Relaxed structures from a DFT study of an adlayer of Cp on Co/Si-terminated CoSi2(110)

They can include metastable forms and reference structures, such as a clean host or a free molecule. Learned potentials proposed many of the starting structures, and made any amorphous part.

A slab (40 C, 40 Co, 40 H and 80 Si atoms), relaxed in rev-vdW-DF2 with the first 72 atoms held:
200
Lattice="13.1029 0 0 -4.3676 12.3535 0 0 0 25" pbc="T T F"
Co 0 0 6
Co 6.551 0 6
Si 2.184 0.772 6
Si 8.735 0.772 6
Si 0 2.316 6
Si 6.551 2.316 6
Co 2.184 3.088 6
Co 8.735 3.088 6
Si 4.368 3.861 6
Si 10.919 3.861 6
Si 2.184 5.405 6
Si 8.735 5.405 6
Co -2.184 6.177 6
Co 4.368 6.177 6
Si 0 6.949 6
Si 6.551 6.949 6
Si -2.184 8.493 6
Si 4.368 8.493 6
Co 0 9.265 6
Co 6.552 9.265 6
Si 2.184 10.037 6
Si 8.735 10.037 6
Si 0 11.581 6
Si 6.551 11.581 6
Co 3.276 0 7.891
Co 9.827 0 7.891
Si 5.46 0.772 7.891
Si 12.011 0.772 7.891
Si 3.276 2.316 7.891
Si 9.827 2.316 7.891
Co -1.092 3.088 7.891
Co 5.459 3.088 7.891
Si 1.092 3.861 7.891
Si 7.643 3.861 7.891
Si -1.092 5.405 7.891
Si 5.46 5.405 7.891
Co 1.092 6.177 7.891
Co 7.643 6.177 7.891
Si 3.276 6.949 7.891
Si 9.827 6.949 7.891
Si 1.092 8.493 7.891
Si 7.643 8.493 7.891
Co -3.276 9.265 7.891
Co 3.276 9.265 7.891
Si -1.092 10.037 7.891
Si 5.46 10.037 7.891
Si -3.276 11.581 7.891
Si 3.276 11.581 7.891
Co 0 0 9.783
Co 6.551 0 9.783
Si 2.184 0.772 9.783
Si 8.735 0.772 9.783
Si 0 2.316 9.783
Si 6.551 2.316 9.783
Co 2.184 3.088 9.783
Co 8.735 3.088 9.783
Si 4.368 3.861 9.783
Si 10.919 3.861 9.783
Si 2.184 5.405 9.783
Si 8.735 5.405 9.783
Co -2.184 6.177 9.783
Co 4.368 6.177 9.783
Si 0 6.949 9.783
Si 6.551 6.949 9.783
Si -2.184 8.493 9.783
Si 4.368 8.493 9.783
Co 0 9.265 9.783
Co 6.552 9.265 9.783
Si 2.184 10.037 9.783
Si 8.735 10.037 9.783
Si 0 11.581 9.783
Si 6.551 11.581 9.783
Si 9.864 2.29 11.641
Si 1.078 3.856 11.622
Si 3.236 6.989 11.623
Si 7.586 8.439 11.646
Si -1.109 10.035 11.648
Si 5.473 10.048 11.638
Si -3.233 11.545 11.614
Co 3.279 0.033 11.7
Co 9.825 0.005 11.713
Si 12.057 0.74 11.685
Si 5.474 0.799 11.683
Si 3.251 2.361 11.688
Co -1.07 3.105 11.71
Co 5.473 3.12 11.732
Si 7.711 3.801 11.702
Si -1.119 5.467 11.677
Co 7.61 6.121 11.723
Co 1.057 6.191 11.69
Si 9.808 6.916 11.69
Si 1.076 8.521 11.7
Co 9.796 9.213 11.675
Co 3.272 9.296 11.674
Si 3.241 11.618 11.692
Si 5.371 5.459 11.788
Si 10.923 4.035 13.387
Si 2.197 5.384 13.406
Si 4.423 8.54 13.425
Si 8.569 9.966 13.364
Si 2.216 0.936 13.521
Si -0.026 2.147 13.542
Si 6.729 2.317 13.502
Si 4.244 3.906 13.486
Si 8.736 5.282 13.52
Si -0.076 6.974 13.512
Si 6.5 6.969 13.514
Co 0.047 9.281 13.541
Si 2.229 10.121 13.527
Si 0.037 11.541 13.484
Si 6.645 11.537 13.466
Co -4.2 12.165 13.53
Co 6.459 0.034 13.641
Si 8.65 0.638 13.571
Co 9 2.961 13.62
Co 2.042 3.18 13.595
Si -2.15 8.565 13.552
Co 6.503 9.25 13.591
Co 4.175 6.344 13.736
Co 10.826 6.26 13.687
C 11.125 0.355 15.026
C 11.805 1.773 14.97
C 6.598 3.478 15.037
C 7.573 4.708 15.018
C -2.222 9.934 14.968
C -3.54 10.716 14.99
C -1.077 11.005 15.022
C 10.67 2.797 15.064
C 2.488 6.589 15.093
C 1.057 7.143 15.112
C 3.436 7.78 15.113
C 1.142 8.655 15.111
C 2.599 9.052 15.118
C 2.586 0 15.177
C 5.182 4.036 15.162
C 6.704 5.957 15.157
C 9.631 0.608 15.257
C 5.26 5.536 15.299
C -3.239 12.113 15.267
C 9.43 2.081 15.357
H 0.151 4.873 15.437
H -1.427 5.599 15.552
H 2.736 4.089 15.679
H 5.9 8.092 15.701
H 8.812 10.293 15.683
H 7.295 1.017 15.766
C 1.855 3.458 15.807
H 10.873 3.623 15.76
C 6.511 8.995 15.757
C 6.5 0.291 15.923
H 3.011 0.633 15.941
H 4.714 1.656 15.912
H 12.391 1.902 15.895
H 6.818 2.891 15.941
H 8.216 4.653 15.896
H 2.654 5.923 15.947
H 0.582 9.16 15.916
H -2.219 9.359 15.905
H 2.867 9.713 15.945
H -0.415 10.849 15.886
H 7.162 12.123 15.865
H 0.56 0.341 16
H 4.621 3.571 15.983
C -2.182 6.236 16.034
H 7.075 6.582 15.976
H 0.527 6.749 15.992
H 4.117 7.773 15.971
H 9.194 0.011 16.059
H 8.741 2.474 16.113
C 0.587 4.133 16.095
H 4.766 5.931 16.2
H 4.827 10.383 16.232
H 8.513 8.018 16.291
C 5.237 0.846 16.407
H -0.933 8.081 16.437
C 7.748 8.759 16.527
C 5.81 10.03 16.516
C -1.713 7.406 16.765
C 2.029 2.54 16.933
H 9.589 4.588 16.865
C 2.473 11.626 16.917
C 10.001 5.586 16.963
H 3.436 11.138 17.023
H 2.95 2.018 17.173
C 0.038 3.63 17.248
C 4.829 0.161 17.527
C 7.764 9.604 17.609
C 6.557 10.405 17.6
H -0.909 3.932 17.697
C 0.947 2.643 17.778
C 1.468 11.538 17.85
C -2.36 7.49 17.976
H 3.906 0.31 18.09
C 9.879 6.349 18.102
H 6.29 11.153 18.348
H 8.552 9.657 18.361
H 0.83 2.127 18.731
H -2.215 8.266 18.727
H 1.462 10.889 18.726
H 9.269 6.105 18.972

A slab (40 C, 40 Co, 40 H and 80 Si atoms), relaxed in rev-vdW-DF2 with the first 72 atoms held:
200
Lattice="13.1029 0 0 -4.3676 12.3535 0 0 0 25" pbc="T T F"
Co 0 0 6
Co 6.551 0 6
Si 2.184 0.772 6
Si 8.735 0.772 6
Si 0 2.316 6
Si 6.551 2.316 6
Co 2.184 3.088 6
Co 8.735 3.088 6
Si 4.368 3.861 6
Si 10.919 3.861 6
Si 2.184 5.405 6
Si 8.735 5.405 6
Co -2.184 6.177 6
Co 4.368 6.177 6
Si 0 6.949 6
Si 6.551 6.949 6
Si -2.184 8.493 6
Si 4.368 8.493 6
Co 0 9.265 6
Co 6.552 9.265 6
Si 2.184 10.037 6
Si 8.735 10.037 6
Si 0 11.581 6
Si 6.551 11.581 6
Co 3.276 0 7.891
Co 9.827 0 7.891
Si 5.46 0.772 7.891
Si 12.011 0.772 7.891
Si 3.276 2.316 7.891
Si 9.827 2.316 7.891
Co -1.092 3.088 7.891
Co 5.459 3.088 7.891
Si 1.092 3.861 7.891
Si 7.643 3.861 7.891
Si -1.092 5.405 7.891
Si 5.46 5.405 7.891
Co 1.092 6.177 7.891
Co 7.643 6.177 7.891
Si 3.276 6.949 7.891
Si 9.827 6.949 7.891
Si 1.092 8.493 7.891
Si 7.643 8.493 7.891
Co -3.276 9.265 7.891
Co 3.276 9.265 7.891
Si -1.092 10.037 7.891
Si 5.46 10.037 7.891
Si -3.276 11.581 7.891
Si 3.276 11.581 7.891
Co 0 0 9.783
Co 6.551 0 9.783
Si 2.184 0.772 9.783
Si 8.735 0.772 9.783
Si 0 2.316 9.783
Si 6.551 2.316 9.783
Co 2.184 3.088 9.783
Co 8.735 3.088 9.783
Si 4.368 3.861 9.783
Si 10.919 3.861 9.783
Si 2.184 5.405 9.783
Si 8.735 5.405 9.783
Co -2.184 6.177 9.783
Co 4.368 6.177 9.783
Si 0 6.949 9.783
Si 6.551 6.949 9.783
Si -2.184 8.493 9.783
Si 4.368 8.493 9.783
Co 0 9.265 9.783
Co 6.552 9.265 9.783
Si 2.184 10.037 9.783
Si 8.735 10.037 9.783
Si 0 11.581 9.783
Si 6.551 11.581 9.783
Si 9.859 2.293 11.648
Si 1.075 3.858 11.62
Si 3.237 6.989 11.623
Si 7.587 8.441 11.647
Si -1.107 10.036 11.649
Si 5.475 10.05 11.64
Si -3.234 11.547 11.613
Co 3.278 0.034 11.701
Co 9.825 0.006 11.711
Si 12.056 0.743 11.685
Si 5.472 0.798 11.682
Si 3.249 2.362 11.687
Co -1.074 3.107 11.712
Co 5.472 3.121 11.731
Si 7.708 3.804 11.7
Si -1.12 5.469 11.678
Co 7.61 6.124 11.722
Co 1.057 6.192 11.69
Si 9.81 6.919 11.688
Si 1.08 8.52 11.696
Co 9.797 9.216 11.676
Co 3.274 9.296 11.673
Si 3.242 11.618 11.691
Si 5.373 5.46 11.787
Si 10.918 4.038 13.389
Si 2.199 5.388 13.405
Si 4.426 8.544 13.427
Si 8.571 9.971 13.364
Si 2.214 0.942 13.521
Si -0.031 2.152 13.544
Si 6.723 2.314 13.498
Si 4.242 3.908 13.484
Si 8.737 5.291 13.519
Si -0.074 6.976 13.511
Si 6.504 6.97 13.516
Co 0.058 9.281 13.537
Si 2.236 10.123 13.527
Si 0.037 11.542 13.485
Si 6.645 11.541 13.468
Co -4.201 12.17 13.528
Co 6.46 0.033 13.638
Si 8.65 0.647 13.565
Co 8.988 2.973 13.626
Co 2.038 3.185 13.593
Si -2.143 8.576 13.554
Co 6.506 9.251 13.594
Co 4.179 6.347 13.734
Co 10.827 6.268 13.688
C 11.123 0.364 15.027
C 11.8 1.784 14.973
C 6.593 3.471 15.035
C 7.574 4.697 15.016
C -2.221 9.947 14.968
C -3.539 10.727 14.988
C -1.078 11.019 15.024
C 10.663 2.807 15.069
C 2.492 6.592 15.091
C 1.064 7.155 15.109
C 3.446 7.777 15.115
C 1.159 8.666 15.107
C 2.619 9.055 15.119
C 2.585 0.012 15.179
C 5.179 4.035 15.159
C 6.709 5.949 15.155
C 9.628 0.614 15.254
C 5.264 5.534 15.296
C -3.24 12.124 15.267
C 9.424 2.087 15.36
H 0.149 4.898 15.42
H -1.44 5.617 15.546
H 2.724 4.077 15.673
H 5.901 8.096 15.71
H 8.812 10.304 15.681
H 7.291 1.016 15.755
C 1.832 3.461 15.806
H 10.863 3.631 15.769
C 6.527 8.988 15.762
C 6.494 0.294 15.922
H 3.009 0.646 15.944
H 4.712 1.664 15.917
H 12.386 1.913 15.899
H 6.811 2.883 15.937
H 8.215 4.636 15.895
H 2.653 5.923 15.944
H 0.6 9.178 15.91
H -2.219 9.373 15.907
H 2.892 9.716 15.944
H -0.415 10.861 15.889
H 7.16 12.134 15.866
H 0.556 0.353 15.998
H 4.616 3.573 15.981
C -2.183 6.264 16.033
H 7.082 6.571 15.977
H 0.533 6.766 15.991
H 4.127 7.766 15.972
H 9.189 0.013 16.051
H 8.736 2.474 16.119
C 0.574 4.159 16.087
H 4.771 5.93 16.198
H 8.529 7.989 16.256
H 4.867 10.396 16.275
C 5.236 0.853 16.411
H -0.914 8.097 16.429
C 7.774 8.736 16.51
C 5.853 10.033 16.535
C -1.695 7.426 16.763
C 1.989 2.55 16.939
H 9.57 4.632 16.868
C 2.471 11.631 16.916
C 9.997 5.624 16.966
H 3.433 11.14 17.017
H 2.9 2.014 17.186
C 0.017 3.677 17.245
C 4.833 0.174 17.536
C 7.824 9.582 17.59
C 6.627 10.398 17.604
H -0.925 4 17.689
C 0.909 2.68 17.783
C 1.472 11.549 17.856
C -2.331 7.515 17.98
H 3.915 0.329 18.104
C 9.893 6.385 18.109
H 8.628 9.628 18.323
H 6.384 11.149 18.357
H 0.784 2.177 18.742
H -2.17 8.287 18.731
H 1.469 10.903 18.734
H 9.285 6.148 18.981

A slab (40 C, 40 Co, 40 H and 80 Si atoms), relaxed in rev-vdW-DF2 with the first 72 atoms held:
200
Lattice="13.1029 0 0 -4.3676 12.3535 0 0 0 25" pbc="T T F"
Co 0 0 6
Co 6.551 0 6
Si 2.184 0.772 6
Si 8.735 0.772 6
Si 0 2.316 6
Si 6.551 2.316 6
Co 2.184 3.088 6
Co 8.735 3.088 6
Si 4.368 3.861 6
Si 10.919 3.861 6
Si 2.184 5.405 6
Si 8.735 5.405 6
Co -2.184 6.177 6
Co 4.368 6.177 6
Si 0 6.949 6
Si 6.551 6.949 6
Si -2.184 8.493 6
Si 4.368 8.493 6
Co 0 9.265 6
Co 6.552 9.265 6
Si 2.184 10.037 6
Si 8.735 10.037 6
Si 0 11.581 6
Si 6.551 11.581 6
Co 3.276 0 7.891
Co 9.827 0 7.891
Si 5.46 0.772 7.891
Si 12.011 0.772 7.891
Si 3.276 2.316 7.891
Si 9.827 2.316 7.891
Co -1.092 3.088 7.891
Co 5.459 3.088 7.891
Si 1.092 3.861 7.891
Si 7.643 3.861 7.891
Si -1.092 5.405 7.891
Si 5.46 5.405 7.891
Co 1.092 6.177 7.891
Co 7.643 6.177 7.891
Si 3.276 6.949 7.891
Si 9.827 6.949 7.891
Si 1.092 8.493 7.891
Si 7.643 8.493 7.891
Co -3.276 9.265 7.891
Co 3.276 9.265 7.891
Si -1.092 10.037 7.891
Si 5.46 10.037 7.891
Si -3.276 11.581 7.891
Si 3.276 11.581 7.891
Co 0 0 9.783
Co 6.551 0 9.783
Si 2.184 0.772 9.783
Si 8.735 0.772 9.783
Si 0 2.316 9.783
Si 6.551 2.316 9.783
Co 2.184 3.088 9.783
Co 8.735 3.088 9.783
Si 4.368 3.861 9.783
Si 10.919 3.861 9.783
Si 2.184 5.405 9.783
Si 8.735 5.405 9.783
Co -2.184 6.177 9.783
Co 4.368 6.177 9.783
Si 0 6.949 9.783
Si 6.551 6.949 9.783
Si -2.184 8.493 9.783
Si 4.368 8.493 9.783
Co 0 9.265 9.783
Co 6.552 9.265 9.783
Si 2.184 10.037 9.783
Si 8.735 10.037 9.783
Si 0 11.581 9.783
Si 6.551 11.581 9.783
Co 3.277 -0.001 11.703
Co 9.828 -0.001 11.703
Si 5.494 0.753 11.684
Si 12.046 0.753 11.684
Si 3.268 2.299 11.651
Si 9.82 2.299 11.651
Co -1.091 3.088 11.703
Co 5.461 3.088 11.703
Si 1.126 3.841 11.684
Si 7.678 3.841 11.684
Si -1.099 5.387 11.651
Si 5.452 5.388 11.651
Co 1.093 6.176 11.703
Co 7.645 6.176 11.703
Si 3.31 6.93 11.684
Si 9.862 6.929 11.684
Si 1.084 8.476 11.651
Si 7.636 8.476 11.651
Co -3.275 9.265 11.703
Co 3.277 9.265 11.703
Si -1.057 10.018 11.684
Si 5.494 10.018 11.684
Si -3.283 11.564 11.651
Si 3.268 11.564 11.651
Si 0.062 2.252 13.441
Si 6.613 2.252 13.44
Si 2.246 5.341 13.44
Si 8.797 5.34 13.44
Si -2.122 8.429 13.44
Si 4.429 8.429 13.441
Si 0.061 11.517 13.44
Si 6.613 11.518 13.44
Si 2.187 0.813 13.557
Si 8.738 0.813 13.557
Co 2.249 3.075 13.556
Co 8.8 3.075 13.556
Si 4.371 3.902 13.558
Si 10.922 3.901 13.557
Co -2.119 6.163 13.556
Co 4.432 6.164 13.556
Si 0.003 6.99 13.557
Si 6.555 6.99 13.557
Co 0.064 9.252 13.556
Co 6.616 9.252 13.556
Si 2.187 10.078 13.557
Si 8.738 10.079 13.558
Co -4.303 12.34 13.556
Co 2.248 12.34 13.556
H 2.712 2.858 15.209
H 9.263 2.858 15.209
H -1.656 5.946 15.21
H 4.896 5.947 15.209
H 0.528 9.035 15.209
H 7.08 9.035 15.209
H -3.839 12.124 15.209
H 2.712 12.123 15.209
C 2.607 1.685 15.317
C 9.156 1.685 15.317
C 4.789 4.774 15.317
C 11.342 4.773 15.317
C 0.421 7.862 15.317
C 6.975 7.862 15.317
C 2.607 10.95 15.317
C 9.157 10.951 15.317
H 4.844 1.264 15.46
H 11.392 1.262 15.464
H 0.476 4.353 15.461
H 7.025 4.351 15.464
H 2.657 7.439 15.464
H 9.212 7.441 15.46
H -1.71 10.527 15.464
H 4.844 10.53 15.46
C 3.868 1.189 15.934
C 10.415 1.188 15.937
C -0.5 4.277 15.934
C 6.048 4.277 15.937
C 1.68 7.365 15.937
C 8.236 7.366 15.934
C -2.687 10.454 15.937
C 3.868 10.454 15.934
H 0.543 1.757 16.277
H 7.09 1.76 16.274
H 2.723 4.849 16.274
H 9.277 4.844 16.276
H -1.645 7.937 16.274
H 4.911 7.934 16.277
H 0.542 11.021 16.277
H 7.091 11.026 16.274
C 1.585 1.464 16.371
C 8.132 1.466 16.37
C 3.765 4.556 16.369
C 10.319 4.552 16.37
C -0.603 7.643 16.37
C 5.953 7.641 16.371
C 1.584 10.729 16.371
C 8.132 10.732 16.37
C 3.587 0.709 17.183
C 10.131 0.708 17.185
C -0.782 3.797 17.183
C 5.764 3.798 17.185
C 1.397 6.885 17.185
C 7.955 6.886 17.183
C -2.971 9.974 17.185
C 3.587 9.974 17.183
C 2.18 0.885 17.453
C 8.725 0.886 17.453
C 4.358 3.976 17.453
C 10.915 3.972 17.453
C -0.01 7.063 17.453
C 6.548 7.062 17.453
C 2.18 10.149 17.453
C 8.725 10.152 17.453
H 4.309 0.271 17.871
H 10.852 0.268 17.874
H -0.059 3.358 17.871
H 6.485 3.358 17.874
H 2.117 6.446 17.874
H 8.677 6.447 17.87
H -2.25 9.535 17.874
H 4.309 9.536 17.871
H 1.674 0.589 18.372
H 8.216 0.591 18.371
H 3.849 3.68 18.371
H 10.408 3.675 18.371
H -0.518 6.767 18.371
H 6.042 6.766 18.372
H 1.674 9.853 18.372
H 8.218 9.857 18.371

A slab (40 Co and 80 Si atoms), relaxed in rev-vdW-DF2 with the first 72 atoms held:
120
Lattice="13.1029 0 0 -4.3676 12.3535 0 0 0 25" pbc="T T F"
Co 0 0 6
Co 6.551 0 6
Si 2.184 0.772 6
Si 8.735 0.772 6
Si 0 2.316 6
Si 6.551 2.316 6
Co 2.184 3.088 6
Co 8.735 3.088 6
Si 4.368 3.861 6
Si 10.919 3.861 6
Si 2.184 5.405 6
Si 8.735 5.405 6
Co -2.184 6.177 6
Co 4.368 6.177 6
Si 0 6.949 6
Si 6.551 6.949 6
Si -2.184 8.493 6
Si 4.368 8.493 6
Co 0 9.265 6
Co 6.552 9.265 6
Si 2.184 10.037 6
Si 8.735 10.037 6
Si 0 11.581 6
Si 6.551 11.581 6
Co 3.276 0 7.891
Co 9.827 0 7.891
Si 5.46 0.772 7.891
Si 12.011 0.772 7.891
Si 3.276 2.316 7.891
Si 9.827 2.316 7.891
Co -1.092 3.088 7.891
Co 5.459 3.088 7.891
Si 1.092 3.861 7.891
Si 7.643 3.861 7.891
Si -1.092 5.405 7.891
Si 5.46 5.405 7.891
Co 1.092 6.177 7.891
Co 7.643 6.177 7.891
Si 3.276 6.949 7.891
Si 9.827 6.949 7.891
Si 1.092 8.493 7.891
Si 7.643 8.493 7.891
Co -3.276 9.265 7.891
Co 3.276 9.265 7.891
Si -1.092 10.037 7.891
Si 5.46 10.037 7.891
Si -3.276 11.581 7.891
Si 3.276 11.581 7.891
Co 0 0 9.783
Co 6.551 0 9.783
Si 2.184 0.772 9.783
Si 8.735 0.772 9.783
Si 0 2.316 9.783
Si 6.551 2.316 9.783
Co 2.184 3.088 9.783
Co 8.735 3.088 9.783
Si 4.368 3.861 9.783
Si 10.919 3.861 9.783
Si 2.184 5.405 9.783
Si 8.735 5.405 9.783
Co -2.184 6.177 9.783
Co 4.368 6.177 9.783
Si 0 6.949 9.783
Si 6.551 6.949 9.783
Si -2.184 8.493 9.783
Si 4.368 8.493 9.783
Co 0 9.265 9.783
Co 6.552 9.265 9.783
Si 2.184 10.037 9.783
Si 8.735 10.037 9.783
Si 0 11.581 9.783
Si 6.551 11.581 9.783
Co 3.276 0 11.648
Co 9.828 0.001 11.638
Co -1.092 3.087 11.639
Co 1.092 6.178 11.641
Co -3.275 9.265 11.648
Co 3.275 9.266 11.64
Si 5.471 0.76 11.7
Si 12.023 0.762 11.702
Si 3.26 2.323 11.699
Si 9.815 2.324 11.7
Co 5.459 3.088 11.656
Si 1.102 3.852 11.699
Si 7.656 3.851 11.699
Si -1.104 5.412 11.699
Si 5.446 5.414 11.697
Co 7.644 6.177 11.657
Si 3.287 6.942 11.697
Si 9.843 6.942 11.7
Si 1.079 8.503 11.701
Si 7.632 8.506 11.7
Si -1.079 10.028 11.701
Si 5.471 10.03 11.7
Si -3.289 11.591 11.701
Si 3.265 11.591 11.701
Si 2.191 0.763 13.541
Si 8.757 0.754 13.548
Si -0.024 2.328 13.545
Si 6.555 2.312 13.531
Si 10.941 3.846 13.545
Si 4.36 3.864 13.53
Si 2.163 5.415 13.544
Si 8.743 5.4 13.53
Si 0.02 6.937 13.544
Si 6.544 6.958 13.529
Si -2.19 8.499 13.54
Si 4.348 8.512 13.546
Si 2.205 10.021 13.547
Si 8.745 10.033 13.54
Si -0.009 11.588 13.541
Si 6.529 11.602 13.547
Co 13.101 0 13.582
Co 2.176 3.086 13.578
Co 8.738 3.085 13.58
Co -2.179 6.177 13.579
Co 4.364 6.18 13.576
Co 0.003 9.265 13.58
Co 6.552 9.274 13.579
Co 2.185 12.35 13.581
